Relaxed point defects in MgBiRb (P4/nmm)

Each is one defect in a periodic cell, named by the atoms that it adds and removes. Nearby atoms may have rearranged, and its site needn't be the most stable one. Unless it was free, the lattice is the bulk crystal's, which may come from another functional.

One Mg vacancy (Bi20Mg19Rb20), relaxed in r2SCAN:
59
Lattice="4.9747 9.9495 -8.7277 9.9495 19.899 0 4.9747 -14.9242 17.4554" pbc="T T T"
Bi 6.103 11.192 -7.041
Bi 11.206 21.15 -7.022
Rb 8.707 13.557 -5.848
Rb 13.692 23.638 -5.64
Rb 6.224 6.254 -3.074
Rb 6.211 11.205 -3.088
Rb 11.187 16.132 -3.074
Rb 11.317 21.144 -2.88
Bi 3.73 3.847 -1.687
Bi 8.698 8.719 -1.705
Bi 8.713 13.668 -1.705
Bi 13.681 18.54 -1.687
Mg 6.18 3.694 -0.005
Mg 3.726 6.247 -0.022
Mg 8.675 6.216 -0.021
Mg 6.22 8.72 0.005
Mg 8.706 11.193 0
Mg 11.191 13.666 0.005
Mg 13.685 16.139 -0.022
Mg 8.736 16.171 -0.021
Mg 11.231 18.692 -0.005
Bi 6.334 1.244 1.687
Bi 6.214 6.225 1.683
Bi 11.18 11.186 1.705
Bi 11.198 16.161 1.683
Rb 3.73 -1.12 2.88
Rb 8.717 3.734 3.049
Rb 8.694 8.698 3.088
Rb 13.664 13.672 3.073
Rb 6.226 1.232 5.64
Rb 11.197 6.208 5.678
Rb 16.159 16.184 5.654
Rb 11.069 11.192 5.848
Bi 8.699 -1.248 7.044
Bi 13.687 8.711 7.044
Bi 13.68 13.679 7.022
Bi 8.708 3.683 7.052
Mg 8.677 -3.736 8.75
Mg 11.23 -1.282 8.732
Mg 6.204 -1.242 8.722
Mg 8.709 1.213 8.748
Mg 13.678 6.249 8.748
Mg 11.156 8.744 8.732
Mg 16.182 8.704 8.722
Mg 13.709 11.198 8.75
Mg 16.168 13.681 8.704
Mg 11.193 3.731 8.751
Bi 6.171 -3.733 10.403
Bi 11.195 1.243 10.433
Bi 11.192 6.219 10.433
Bi 16.216 11.195 10.403
Rb 8.695 -6.222 11.777
Rb 8.67 -1.238 11.802
Rb 13.697 3.74 11.801
Rb 13.716 8.7 11.802
Rb 6.215 -8.695 14.406
Rb 11.202 1.228 14.382
Bi 13.681 3.732 15.75
Bi 8.704 -6.171 15.78
